Relaxed structures from a DFT study of these cases:
- MoO2Cl2 adsorbed on a full inhibitor layer of acetic acid (bound by AcOH + OH* → C2H3O2* + H2O; 3.4 per nm²) on amorphous SiO2 with 4.1 OH per nm²
- the reaction O-H* + MoO2Cl2 → O-MoO2Cl* + HCl at a full inhibitor layer of acetic acid (bound by AcOH + OH* → C2H3O2* + H2O; 3.4 per nm²), less one molecule per cell, on amorphous SiO2 with 4.1 OH per nm²
- MoO2Cl2 adsorbed on a full inhibitor layer of acetic acid (bound by AcOH + OH* → C2H3O2* + H2O; 3.4 per nm²), less one molecule per cell, on amorphous SiO2 with 4.1 OH per nm²
- the reaction [C2H3O2]* + MoO2Cl2 → Cl* + [C2H3O2]MoO2Cl at a full inhibitor layer of acetic acid (bound by AcOH + OH* → C2H3O2* + H2O; 3.4 per nm²), less one molecule per cell, on amorphous SiO2 with 4.1 OH per nm²
- the reaction [C2H3O2]* + MoO2Cl2 → Cl* + [C2H3O2]MoO2Cl at a full inhibitor layer of acetic acid (bound by AcOH + OH* → C2H3O2* + H2O; 3.4 per nm²) on amorphous SiO2 with 4.1 OH per nm²
- the reaction O-H* + MoO2Cl2 → O-MoO2Cl* + HCl at a full inhibitor layer of acetic acid (bound by AcOH + OH* → C2H3O2* + H2O; 3.4 per nm²) on amorphous SiO2 with 4.1 OH per nm²

They can include metastable forms and reference structures, such as a clean host or a free molecule. Learned potentials proposed many of the starting structures, and made any amorphous part.

A slab (C10Cl2H22MoO67Si29), relaxed in r2SCAN+rVV10 with the first 34 atoms held:
131
Lattice="12.0481 0 0 -0.1842 12.0409 0 0 0 27.5" pbc="T T F"
H 6.495 8.504 6
H 1.397 2.37 6.221
H 5.891 4.253 6.189
H 11.44 11.547 6.235
O 0.269 11.591 6.618
O 0.771 2.226 6.933
O 8.161 3.645 7.092
H 10.633 4.226 7.212
Si 6.606 3.958 7.436
Si 6.571 8.685 7.449
Si 0.771 0.764 7.654
O 7.192 10.182 7.743
H 2.94 4.14 7.884
Si 9.444 3.98 8.027
O 5.941 2.668 8.148
O 7.549 7.546 8.092
O 5.076 8.57 8.086
O 2.237 0.405 8.21
O 6.488 5.182 8.481
O 9.145 0.083 8.704
O 11.695 0.874 8.784
O 9.067 5.368 8.81
O 3.884 10.753 8.875
O 9.703 2.679 8.951
Si 7.654 6.183 8.968
Si 7.948 10.878 9
Si 3.326 0.06 9.347
Si 10.2 1.178 9.301
Si 4.285 9.267 9.312
O 8.806 9.659 9.647
O 2.968 8.441 9.835
O 6.863 11.426 10.101
O 5.329 9.28 10.562
O 2.308 11.819 10.685
Si 2.998 4.295 9.329
O 2.993 5.889 9.479
O 4.474 1.163 9.658
Si 5.352 2.521 9.657
O 4.371 3.749 9.986
O 1.788 3.563 10.121
O 7.303 6.459 10.518
Si 2.836 7.026 10.586
O 6.539 2.649 10.766
O 10.334 1.102 10.907
Si 9.205 9.477 11.215
O 1.401 6.794 11.304
O 10.692 9.991 11.486
O 11.739 3.283 11.566
O 4.13 7.041 11.586
Si 1.313 3.31 11.655
O 9.003 7.965 11.737
Si 7.107 11.481 11.713
O 9.046 3.175 11.769
Si 10.463 2.369 11.924
Si 4.963 8.411 11.925
Si 7.597 2.464 11.97
Si 7.662 7.086 11.953
Si 2 0.289 12.136
O 7.898 0.882 12.073
O 8.199 10.376 12.09
O 1.964 1.92 12.205
O 0.314 11.803 12.303
O 6.401 7.954 12.525
O 1.76 4.577 12.586
Si 1.215 6.103 12.777
Si 11.43 10.6 12.789
O 5.887 11.245 12.754
O 3.998 9.25 12.902
O 7.959 5.922 13.03
O 2.776 11.612 13.22
O 10.742 1.824 13.416
O 11.749 6.064 13.387
O 0.232 9.355 13.357
O 7.053 2.861 13.454
O 1.955 7.22 13.707
O 10.35 11.245 13.847
H 5.331 6.055 13.86
Si 3.348 10.295 13.968
Si 10.242 0.694 14.44
Si 1.158 8.482 14.369
Si 5.892 11.366 14.392
Si 8.557 5.705 14.506
O 9.173 4.231 14.63
H 5.493 4.466 14.569
O 6.13 0.871 14.8
O 8.708 1.066 14.785
Si 7.339 1.927 14.761
C 5.198 5.494 14.787
O 9.705 6.806 14.85
Si 11.292 6.51 14.892
O 2.26 9.531 14.893
O 7.151 10.467 14.961
O 4.527 10.754 14.961
H 4.157 5.539 15.096
O 0.986 0.322 15.208
O 1.544 4.834 15.428
O 0.077 7.815 15.393
H 9.383 3.898 15.535
O 7.405 6.002 15.65
C 6.088 6.052 15.838
H 9.361 9.431 15.781
O 10.96 0.764 15.93
O 11.488 5.317 16.025
C 0.206 0.401 16.124
O 7.173 2.812 16.134
C 0.616 4.656 16.177
C 7.607 10.546 16.248
O 2.983 7.216 16.46
H 8.074 8.502 16.527
C 8.588 9.467 16.551
O 5.709 6.55 16.885
O 7.234 11.403 17.007
O 9.174 3.188 17.069
C 8.003 2.902 17.2
H 1.473 3.091 17.322
H 11.716 3.159 17.349
C 0.596 3.732 17.346
H 9.021 9.624 17.535
C 0.505 0.093 17.552
H 1.578 0.012 17.698
H -0.149 11.178 17.799
Mo 3.707 7.144 17.973
H 0.07 0.843 18.211
H 0.609 4.328 18.262
Cl 5.02 8.98 18.326
H 6.999 1.597 18.494
C 7.315 2.644 18.489
H 6.412 3.253 18.551
Cl 4.014 4.96 18.649
O 2.454 7.51 19.031
H 7.98 2.845 19.324

A slab (C10Cl2H22MoO67Si29), relaxed in r2SCAN+rVV10 with the first 34 atoms held:
131
Lattice="12.0481 0 0 -0.1842 12.0409 0 0 0 27.5" pbc="T T F"
H 6.495 8.504 6
H 1.397 2.37 6.221
H 5.891 4.253 6.189
H 11.44 11.547 6.235
O 0.269 11.591 6.618
O 0.771 2.226 6.933
O 8.161 3.645 7.092
H 10.633 4.226 7.212
Si 6.606 3.958 7.436
Si 6.571 8.685 7.449
Si 0.771 0.764 7.654
O 7.192 10.182 7.743
H 2.94 4.14 7.884
Si 9.444 3.98 8.027
O 5.941 2.668 8.148
O 7.549 7.546 8.092
O 5.076 8.57 8.086
O 2.237 0.405 8.21
O 6.488 5.182 8.481
O 9.145 0.083 8.704
O 11.695 0.874 8.784
O 9.067 5.368 8.81
O 3.884 10.753 8.875
O 9.703 2.679 8.951
Si 7.654 6.183 8.968
Si 7.948 10.878 9
Si 3.326 0.06 9.347
Si 10.2 1.178 9.301
Si 4.285 9.267 9.312
O 8.806 9.659 9.647
O 2.968 8.441 9.835
O 6.863 11.426 10.101
O 5.329 9.28 10.562
O 2.308 11.819 10.685
Si 3.004 4.299 9.33
O 3.011 5.894 9.472
O 4.474 1.162 9.659
Si 5.353 2.518 9.655
O 4.373 3.746 9.99
O 1.793 3.589 10.141
O 7.303 6.459 10.518
Si 2.845 7.024 10.584
O 6.547 2.644 10.756
O 10.342 1.107 10.908
Si 9.203 9.477 11.214
O 1.413 6.778 11.304
O 10.69 9.997 11.479
O 11.746 3.287 11.583
O 4.133 7.041 11.589
Si 1.32 3.317 11.671
O 9.006 7.965 11.737
Si 7.108 11.483 11.712
O 9.051 3.177 11.769
Si 10.468 2.371 11.929
Si 4.969 8.409 11.926
Si 7.604 2.462 11.961
Si 7.664 7.086 11.953
Si 2.002 0.29 12.135
O 7.908 0.881 12.071
O 8.192 10.371 12.09
O 1.969 1.923 12.209
O 0.314 11.809 12.307
O 6.405 7.952 12.528
O 1.763 4.574 12.624
O 5.882 11.26 12.748
Si 1.228 6.11 12.785
Si 11.418 10.612 12.785
O 4.005 9.252 12.903
O 7.974 5.923 13.026
O 2.778 11.614 13.22
O 10.74 1.825 13.424
O 7.046 2.87 13.435
O 11.765 6.071 13.401
O 0.21 9.364 13.365
O 1.961 7.24 13.706
O 10.319 11.251 13.825
H 5.718 4.846 14.043
Si 3.353 10.298 13.966
Si 10.218 0.693 14.436
H 4.883 6.352 14.441
Si 1.151 8.498 14.365
Si 5.89 11.379 14.387
Si 8.586 5.703 14.495
O 9.191 4.224 14.616
O 6.119 0.884 14.797
O 8.692 1.092 14.79
Si 7.319 1.95 14.755
C 5.232 5.396 14.847
Si 11.307 6.517 14.907
O 9.718 6.812 14.851
O 2.261 9.535 14.887
O 7.164 10.49 14.942
O 4.532 10.756 14.959
O 0.938 0.187 15.221
H 4.365 4.857 15.224
O 0.092 7.822 15.407
H 9.386 3.902 15.528
O 1.602 5.003 15.559
O 7.44 5.984 15.655
H 9.44 9.583 15.744
O 10.93 0.723 15.931
C 6.182 5.699 15.947
O 11.48 5.298 16.011
C 0.158 0.299 16.133
O 7.139 2.861 16.105
C 0.621 4.661 16.175
C 7.617 10.57 16.229
H 8.217 8.552 16.452
C 8.664 9.547 16.51
H 11.764 2.875 16.829
Cl 3.706 7.64 17.005
O 7.193 11.385 17.007
O 9.118 3.236 17.086
C 0.526 3.536 17.141
O 5.885 5.766 17.135
H 1.478 3.015 17.197
C 7.943 2.963 17.197
H 9.079 9.705 17.501
O 3.823 4.126 17.634
C 0.252 12.023 17.562
H 1.319 11.887 17.713
H 11.779 11.096 17.815
H 0.247 3.927 18.12
H 0.039 0.76 18.214
Mo 3.941 5.692 18.259
H 6.917 1.678 18.49
C 7.218 2.729 18.468
H 6.304 3.323 18.489
Cl 1.898 5.983 19.242
H 7.854 2.96 19.317
O 4.958 5.667 19.596

A slab (C10H22O65Si29), relaxed in r2SCAN+rVV10 with the first 34 atoms held:
126
Lattice="12.0481 0 0 -0.1842 12.0409 0 0 0 27.5" pbc="T T F"
H 6.495 8.504 6
H 1.397 2.37 6.221
H 5.891 4.253 6.189
H 11.44 11.547 6.235
O 0.269 11.591 6.618
O 0.771 2.226 6.933
O 8.161 3.645 7.092
H 10.633 4.226 7.212
Si 6.606 3.958 7.436
Si 6.571 8.685 7.449
Si 0.771 0.764 7.654
O 7.192 10.182 7.743
H 2.94 4.14 7.884
Si 9.444 3.98 8.027
O 5.941 2.668 8.148
O 7.549 7.546 8.092
O 5.076 8.57 8.086
O 2.237 0.405 8.21
O 6.488 5.182 8.481
O 9.145 0.083 8.704
O 11.695 0.874 8.784
O 9.067 5.368 8.81
O 3.884 10.753 8.875
O 9.703 2.679 8.951
Si 7.654 6.183 8.968
Si 7.948 10.878 9
Si 3.326 0.06 9.347
Si 10.2 1.178 9.301
Si 4.285 9.267 9.312
O 8.806 9.659 9.647
O 2.968 8.441 9.835
O 6.863 11.426 10.101
O 5.329 9.28 10.562
O 2.308 11.819 10.685
Si 3.003 4.295 9.33
O 2.995 5.889 9.476
O 4.472 1.164 9.658
Si 5.353 2.52 9.656
O 4.376 3.75 9.988
O 1.796 3.567 10.132
O 7.306 6.457 10.519
Si 2.841 7.025 10.585
O 6.543 2.643 10.762
O 10.337 1.104 10.908
Si 9.199 9.472 11.215
O 1.409 6.79 11.309
O 10.687 9.989 11.486
O 11.745 3.28 11.571
O 4.134 7.038 11.584
Si 1.319 3.308 11.663
O 9.004 7.961 11.738
Si 7.107 11.484 11.712
O 9.049 3.177 11.763
Si 10.465 2.371 11.924
Si 4.971 8.405 11.923
Si 7.603 2.463 11.966
Si 7.664 7.077 11.96
Si 1.998 0.286 12.135
O 7.907 0.881 12.072
O 8.192 10.373 12.09
O 1.97 1.918 12.213
O 0.305 11.815 12.294
O 6.408 7.959 12.522
O 1.758 4.572 12.604
O 5.878 11.263 12.746
Si 1.219 6.101 12.781
Si 11.423 10.611 12.781
O 4.005 9.243 12.905
O 7.963 5.921 13.035
O 2.756 11.591 13.224
O 10.739 1.828 13.42
O 7.054 2.862 13.446
O 11.751 6.071 13.386
O 0.24 9.375 13.354
O 1.958 7.221 13.713
O 10.343 11.25 13.841
Si 3.35 10.283 13.969
H 5.595 4.823 14.077
H 5.089 6.482 14.336
Si 10.232 0.696 14.437
Si 1.152 8.487 14.357
Si 5.889 11.376 14.385
Si 8.539 5.716 14.529
O 9.188 4.244 14.614
O 6.13 0.876 14.807
O 8.701 1.07 14.791
Si 7.335 1.939 14.761
C 5.19 5.51 14.823
Si 11.279 6.518 14.886
O 9.699 6.823 14.85
O 2.278 9.5 14.906
O 7.161 10.476 14.93
O 4.528 10.757 14.958
O 0.974 0.265 15.225
H 4.215 5.172 15.165
O 0.079 7.819 15.39
H 9.395 3.907 15.514
O 1.565 4.916 15.479
O 7.411 5.993 15.675
H 9.446 9.591 15.716
O 10.951 0.755 15.929
O 11.477 5.319 16.015
C 6.12 5.64 15.984
C 0.187 0.368 16.132
O 7.165 2.83 16.123
C 0.609 4.674 16.174
C 7.604 10.535 16.221
H 8.245 8.525 16.408
C 8.672 9.528 16.483
O 7.156 11.32 17.016
O 9.162 3.198 17.072
O 5.82 5.511 17.136
C 7.979 2.967 17.197
H 11.72 3.049 17.162
H 1.473 3.082 17.279
C 0.559 3.672 17.276
H 9.086 9.678 17.476
C 0.472 0.065 17.565
H 1.359 12.025 17.723
H 11.864 11.15 17.808
H 0.027 0.816 18.217
H 0.451 4.198 18.228
H 6.806 1.838 18.53
C 7.251 2.834 18.483
H 6.44 3.565 18.491
H 7.926 2.996 19.318

A slab (C10H22O65Si29), relaxed in r2SCAN+rVV10 with the first 34 atoms held:
126
Lattice="12.0481 0 0 -0.1842 12.0409 0 0 0 27.5" pbc="T T F"
H 6.495 8.504 6
H 1.397 2.37 6.221
H 5.891 4.253 6.189
H 11.44 11.547 6.235
O 0.269 11.591 6.618
O 0.771 2.226 6.933
O 8.161 3.645 7.092
H 10.633 4.226 7.212
Si 6.606 3.958 7.436
Si 6.571 8.685 7.449
Si 0.771 0.764 7.654
O 7.192 10.182 7.743
H 2.94 4.14 7.884
Si 9.444 3.98 8.027
O 5.941 2.668 8.148
O 7.549 7.546 8.092
O 5.076 8.57 8.086
O 2.237 0.405 8.21
O 6.488 5.182 8.481
O 9.145 0.083 8.704
O 11.695 0.874 8.784
O 9.067 5.368 8.81
O 3.884 10.753 8.875
O 9.703 2.679 8.951
Si 7.654 6.183 8.968
Si 7.948 10.878 9
Si 3.326 0.06 9.347
Si 10.2 1.178 9.301
Si 4.285 9.267 9.312
O 8.806 9.659 9.647
O 2.968 8.441 9.835
O 6.863 11.426 10.101
O 5.329 9.28 10.562
O 2.308 11.819 10.685
Si 3.002 4.296 9.329
O 2.996 5.89 9.476
O 4.472 1.164 9.66
Si 5.352 2.521 9.656
O 4.374 3.75 9.989
O 1.796 3.57 10.134
O 7.308 6.459 10.516
Si 2.842 7.025 10.585
O 6.542 2.65 10.761
O 10.334 1.103 10.909
Si 9.202 9.482 11.214
O 1.406 6.788 11.305
O 10.689 10 11.484
O 11.746 3.277 11.572
O 4.132 7.038 11.586
Si 1.32 3.306 11.665
O 9.012 7.97 11.734
Si 7.105 11.487 11.712
O 9.049 3.179 11.768
Si 10.464 2.371 11.924
Si 4.974 8.403 11.927
Si 7.599 2.471 11.967
Si 7.675 7.082 11.951
Si 2.001 0.285 12.136
O 7.898 0.888 12.077
O 8.195 10.381 12.091
O 1.974 1.918 12.216
O 0.306 11.82 12.302
O 6.413 7.947 12.52
O 1.753 4.572 12.61
O 5.874 11.261 12.741
Si 1.211 6.102 12.776
Si 11.42 10.618 12.784
O 4.007 9.243 12.906
O 7.997 5.92 13.014
O 2.753 11.585 13.226
O 10.735 1.832 13.422
O 7.054 2.882 13.445
O 11.746 6.066 13.39
O 0.227 9.377 13.364
O 1.948 7.222 13.711
H 5.421 5.327 13.764
O 10.337 11.255 13.843
Si 3.354 10.278 13.973
Si 10.223 0.701 14.436
Si 1.147 8.49 14.359
Si 5.882 11.382 14.38
Si 8.53 5.718 14.524
O 9.17 4.249 14.661
H 4.088 6.076 14.694
O 6.118 0.888 14.789
O 8.695 1.084 14.794
Si 7.325 1.948 14.752
C 5.066 5.607 14.759
Si 11.279 6.515 14.891
O 9.698 6.813 14.87
O 2.274 9.499 14.907
O 7.164 10.503 14.925
O 4.522 10.773 14.96
O 0.968 0.275 15.235
H 5.002 4.682 15.337
C 6.046 6.528 15.406
O 0.08 7.814 15.395
O 1.581 4.916 15.503
H 9.371 3.926 15.567
O 7.303 5.976 15.567
H 9.391 9.527 15.712
O 5.818 7.627 15.82
O 10.94 0.757 15.931
O 11.484 5.312 16.017
C 0.172 0.363 16.136
O 7.16 2.808 16.14
C 0.612 4.663 16.177
C 7.586 10.539 16.219
H 8.142 8.527 16.432
C 8.624 9.506 16.487
O 7.145 11.329 17.017
H 11.698 3.029 17.13
O 9.144 3.184 17.114
C 7.977 2.871 17.211
H 1.448 3.036 17.252
C 0.544 3.639 17.259
H 9.054 9.655 17.474
C 0.445 0.033 17.567
H 1.331 11.977 17.728
H 11.823 11.122 17.793
H 0.007 0.782 18.226
H 0.441 4.146 18.22
H 7.028 1.466 18.441
C 7.286 2.529 18.482
H 6.352 3.086 18.557
H 7.93 2.73 19.333

A slab (C10Cl2H22MoO67Si29), relaxed in r2SCAN+rVV10 with the first 34 atoms held:
131
Lattice="12.0481 0 0 -0.1842 12.0409 0 0 0 27.5" pbc="T T F"
H 6.495 8.504 6
H 1.397 2.37 6.221
H 5.891 4.253 6.189
H 11.44 11.547 6.235
O 0.269 11.591 6.618
O 0.771 2.226 6.933
O 8.161 3.645 7.092
H 10.633 4.226 7.212
Si 6.606 3.958 7.436
Si 6.571 8.685 7.449
Si 0.771 0.764 7.654
O 7.192 10.182 7.743
H 2.94 4.14 7.884
Si 9.444 3.98 8.027
O 5.941 2.668 8.148
O 7.549 7.546 8.092
O 5.076 8.57 8.086
O 2.237 0.405 8.21
O 6.488 5.182 8.481
O 9.145 0.083 8.704
O 11.695 0.874 8.784
O 9.067 5.368 8.81
O 3.884 10.753 8.875
O 9.703 2.679 8.951
Si 7.654 6.183 8.968
Si 7.948 10.878 9
Si 3.326 0.06 9.347
Si 10.2 1.178 9.301
Si 4.285 9.267 9.312
O 8.806 9.659 9.647
O 2.968 8.441 9.835
O 6.863 11.426 10.101
O 5.329 9.28 10.562
O 2.308 11.819 10.685
Si 3.003 4.301 9.326
O 3.017 5.896 9.452
O 4.475 1.162 9.658
Si 5.351 2.52 9.659
O 4.369 3.746 9.989
O 1.788 3.596 10.136
O 7.327 6.432 10.533
Si 2.846 7.019 10.571
O 6.522 2.648 10.791
O 10.317 1.093 10.911
Si 9.217 9.477 11.211
O 1.405 6.765 11.271
O 10.703 9.999 11.482
O 11.744 3.256 11.569
O 4.137 7.03 11.572
O 9.038 3.179 11.738
Si 1.317 3.311 11.665
O 9.009 7.968 11.729
Si 7.106 11.464 11.711
Si 10.449 2.367 11.916
Si 4.963 8.406 11.916
Si 7.597 2.468 11.982
Si 7.668 7.087 11.965
Si 2.002 0.292 12.137
O 7.852 0.878 12.123
O 8.233 10.397 12.085
O 1.991 1.927 12.2
O 0.305 11.832 12.309
O 6.408 7.976 12.503
O 1.734 4.576 12.619
O 5.878 11.141 12.71
Si 1.196 6.114 12.756
Si 11.407 10.636 12.79
O 3.97 9.22 12.891
O 7.957 5.994 13.122
O 2.757 11.587 13.22
O 10.652 1.88 13.438
O 11.727 6.096 13.355
O 0.192 9.396 13.399
O 7.145 2.893 13.497
O 1.935 7.251 13.665
O 10.336 11.302 13.84
Si 3.342 10.27 13.962
H 4.312 6.912 14.208
H 5.527 5.617 14.292
Si 5.901 11.275 14.349
Si 1.135 8.494 14.362
Si 10.239 0.732 14.483
O 6.117 0.813 14.638
Si 7.311 1.858 14.744
Si 8.289 6.194 14.703
H 4.552 3.038 14.829
O 8.716 1.097 14.924
C 4.998 6.378 14.865
Si 11.276 6.522 14.872
O 9.728 6.922 14.855
O 2.254 9.516 14.901
O 7.212 10.463 14.915
O 4.523 10.733 14.94
O 1.084 0.787 15.071
O 7.237 7.232 15.396
O 0.113 7.783 15.406
O 8.317 4.796 15.48
O 1.61 5.024 15.529
C 5.89 7.37 15.55
H 4.37 5.915 15.624
O 11.055 0.767 15.914
C 4.579 3.085 15.921
O 11.466 5.263 15.928
H 9.383 9.662 15.877
C 0.351 0.564 16.003
O 6.976 2.691 16.151
C 0.644 4.752 16.204
O 5.475 8.273 16.219
H 4.375 2.073 16.278
H 3.829 3.79 16.264
C 7.503 10.613 16.256
C 5.925 3.499 16.375
C 8.678 9.814 16.693
O 6.842 11.346 16.944
O 6.176 4.525 16.99
H 8.314 8.832 17.003
H 11.959 3.064 17.248
C 0.768 0.044 17.334
O 9.679 3.159 17.275
C 0.641 3.86 17.395
Mo 8.465 4.342 17.374
H 1.664 11.981 17.373
H 9.141 10.306 17.546
H 0.107 11.115 17.498
H 1.636 3.46 17.566
O 9.175 5.754 17.94
H 0.398 0.691 18.13
H 9.736 1.616 18.332
H 0.3 4.423 18.266
Cl 9.855 0.706 19.251
Cl 7.473 3.553 19.299

A slab (C10ClH21MoO67Si29), relaxed in r2SCAN+rVV10 with the first 34 atoms held:
129
Lattice="12.0481 0 0 -0.1842 12.0409 0 0 0 27.5" pbc="T T F"
H 6.495 8.504 6
H 1.397 2.37 6.221
H 5.891 4.253 6.189
H 11.44 11.547 6.235
O 0.269 11.591 6.618
O 0.771 2.226 6.933
O 8.161 3.645 7.092
H 10.633 4.226 7.212
Si 6.606 3.958 7.436
Si 6.571 8.685 7.449
Si 0.771 0.764 7.654
O 7.192 10.182 7.743
H 2.94 4.14 7.884
Si 9.444 3.98 8.027
O 5.941 2.668 8.148
O 7.549 7.546 8.092
O 5.076 8.57 8.086
O 2.237 0.405 8.21
O 6.488 5.182 8.481
O 9.145 0.083 8.704
O 11.695 0.874 8.784
O 9.067 5.368 8.81
O 3.884 10.753 8.875
O 9.703 2.679 8.951
Si 7.654 6.183 8.968
Si 7.948 10.878 9
Si 3.326 0.06 9.347
Si 10.2 1.178 9.301
Si 4.285 9.267 9.312
O 8.806 9.659 9.647
O 2.968 8.441 9.835
O 6.863 11.426 10.101
O 5.329 9.28 10.562
O 2.308 11.819 10.685
Si 3.008 4.298 9.327
O 3.015 5.893 9.462
O 4.476 1.164 9.662
Si 5.357 2.521 9.662
O 4.376 3.749 9.988
O 1.8 3.58 10.136
O 7.325 6.403 10.541
Si 2.844 7.022 10.574
O 6.533 2.666 10.789
O 10.321 1.08 10.908
Si 9.201 9.467 11.215
O 1.401 6.782 11.271
O 10.699 9.952 11.491
O 11.745 3.253 11.552
O 4.122 7.041 11.586
O 9.067 3.181 11.731
Si 1.315 3.306 11.661
O 8.982 7.958 11.731
Si 7.108 11.482 11.71
Si 10.465 2.353 11.91
Si 4.95 8.414 11.923
Si 7.616 2.489 11.976
Si 7.644 7.074 11.969
Si 1.981 0.281 12.13
O 7.862 0.896 12.1
O 8.223 10.401 12.087
O 1.964 1.916 12.213
O 0.286 11.811 12.278
O 6.393 7.975 12.49
O 1.712 4.576 12.612
Si 1.186 6.117 12.746
O 5.874 11.201 12.717
Si 11.426 10.594 12.783
O 3.992 9.241 12.918
O 7.909 6.015 13.176
O 2.716 11.572 13.22
O 11.701 6.146 13.3
O 10.701 1.843 13.425
O 0.241 9.371 13.382
O 7.207 2.942 13.492
O 1.952 7.21 13.686
O 10.352 11.245 13.839
Si 3.331 10.282 13.98
Si 5.863 11.381 14.349
Si 10.236 0.683 14.44
H 5.569 5.758 14.352
Si 1.159 8.467 14.37
O 6.095 0.92 14.637
Si 7.347 1.905 14.74
Si 8.216 6.441 14.72
O 8.708 1.044 14.817
Si 11.218 6.569 14.806
O 9.7 7.078 14.753
O 2.277 9.482 14.922
O 4.486 10.84 14.94
H 4.093 6.562 14.955
O 7.163 10.576 14.957
O 1.005 0.373 15.2
C 5.127 6.307 15.183
O 7.197 7.622 15.212
O 0.111 7.761 15.397
O 1.41 4.913 15.518
C 5.872 7.559 15.549
O 11.257 5.238 15.787
O 8.103 5.261 15.816
O 10.968 0.756 15.924
H 9.212 9.553 15.941
C 0.219 0.407 16.113
H 4.501 2.336 16.101
O 7.258 2.726 16.149
C 0.388 4.642 16.099
H 5.119 5.662 16.066
O 5.377 8.482 16.128
C 7.436 10.717 16.288
C 8.581 9.889 16.76
C 5.045 2.258 17.044
C 6.286 3.075 16.986
O 6.798 11.474 16.978
H 11.439 3.024 17.058
H 5.305 1.206 17.174
C 0.246 3.679 17.226
H 1.164 3.111 17.348
H 8.17 9.01 17.262
C 0.518 0.056 17.531
H 9.145 10.458 17.498
H 1.592 0.032 17.692
O 6.465 4.047 17.7
Mo 8.294 5.533 17.718
O 9.663 6.522 17.72
H -0.073 11.1 17.724
H 4.428 2.62 17.861
H 0.031 4.243 18.137
H 0.024 0.742 18.218
O 7.107 6.549 18.331
Cl 9.029 3.913 19.171

A slab (C10H22O65Si29), relaxed in r2SCAN+rVV10 with the first 34 atoms held:
126
Lattice="12.0481 0 0 -0.1842 12.0409 0 0 0 27.5" pbc="T T F"
H 6.495 8.504 6
H 1.397 2.37 6.221
H 5.891 4.253 6.189
H 11.44 11.547 6.235
O 0.269 11.591 6.618
O 0.771 2.226 6.933
O 8.161 3.645 7.092
H 10.633 4.226 7.212
Si 6.606 3.958 7.436
Si 6.571 8.685 7.449
Si 0.771 0.764 7.654
O 7.192 10.182 7.743
H 2.94 4.14 7.884
Si 9.444 3.98 8.027
O 5.941 2.668 8.148
O 7.549 7.546 8.092
O 5.076 8.57 8.086
O 2.237 0.405 8.21
O 6.488 5.182 8.481
O 9.145 0.083 8.704
O 11.695 0.874 8.784
O 9.067 5.368 8.81
O 3.884 10.753 8.875
O 9.703 2.679 8.951
Si 7.654 6.183 8.968
Si 7.948 10.878 9
Si 3.326 0.06 9.347
Si 10.2 1.178 9.301
Si 4.285 9.267 9.312
O 8.806 9.659 9.647
O 2.968 8.441 9.835
O 6.863 11.426 10.101
O 5.329 9.28 10.562
O 2.308 11.819 10.685
Si 3.007 4.294 9.332
O 2.991 5.887 9.49
O 4.478 1.163 9.663
Si 5.362 2.518 9.662
O 4.382 3.749 9.99
O 1.802 3.559 10.132
O 7.3 6.464 10.517
Si 2.838 7.028 10.594
O 6.558 2.651 10.775
O 10.333 1.083 10.906
Si 9.209 9.474 11.211
O 1.409 6.795 11.327
O 10.699 9.987 11.472
O 11.757 3.247 11.58
O 4.134 7.044 11.589
Si 1.334 3.3 11.667
O 9.01 7.962 11.726
Si 7.108 11.47 11.714
Si 10.499 2.317 11.94
O 9.079 3.157 11.855
Si 7.653 7.106 11.949
Si 4.961 8.417 11.925
O 7.926 0.865 12.05
Si 7.604 2.435 11.989
Si 2.005 0.284 12.138
O 8.197 10.365 12.09
O 1.988 1.916 12.218
O 0.309 11.819 12.289
O 6.405 7.989 12.517
O 1.758 4.57 12.601
Si 1.218 6.097 12.797
Si 11.442 10.599 12.771
O 5.886 11.271 12.758
O 3.993 9.254 12.9
O 7.929 5.966 13.043
O 2.762 11.596 13.228
O 0.274 9.364 13.321
O 10.757 1.794 13.442
O 11.748 6.066 13.403
O 7.093 2.827 13.48
H 9.255 3.908 13.639
O 1.963 7.205 13.737
O 10.358 11.216 13.834
Si 3.35 10.289 13.978
H 5.259 6.315 14.054
H 5.64 4.611 14.205
Si 1.16 8.486 14.358
Si 5.899 11.368 14.403
Si 10.247 0.651 14.461
O 9.227 4.276 14.534
Si 8.539 5.741 14.521
C 5.242 5.471 14.745
O 6.146 0.863 14.846
O 8.709 1.008 14.776
Si 7.365 1.913 14.822
Si 11.279 6.526 14.906
O 9.697 6.834 14.865
O 2.279 9.501 14.911
O 7.16 10.443 14.929
O 4.53 10.754 14.963
H 4.22 5.284 15.066
O 1 0.224 15.226
O 1.513 4.821 15.44
O 0.071 7.841 15.384
O 7.437 5.934 15.7
H 9.399 9.507 15.736
O 10.975 0.678 15.941
C 6.088 5.792 15.932
C 0.213 0.307 16.136
O 7.207 2.848 16.146
O 11.476 5.354 16.051
C 0.565 4.628 16.162
C 7.569 10.482 16.235
H 8.195 8.478 16.481
C 8.634 9.478 16.512
O 5.685 5.956 17.047
O 7.089 11.248 17.028
H 11.596 3.05 17.145
O 9.205 2.701 17.183
H 1.353 2.969 17.219
C 8.037 2.963 17.239
C 0.478 3.613 17.247
H 9.059 9.655 17.496
C 0.32 12.038 17.566
H 1.393 12 17.73
H -0.11 11.058 17.793
H 0.019 0.718 18.223
H 0.428 4.128 18.209
H 6.929 4.467 18.237
C 7.294 3.456 18.431
H 6.418 2.83 18.603
H 7.949 3.449 19.297
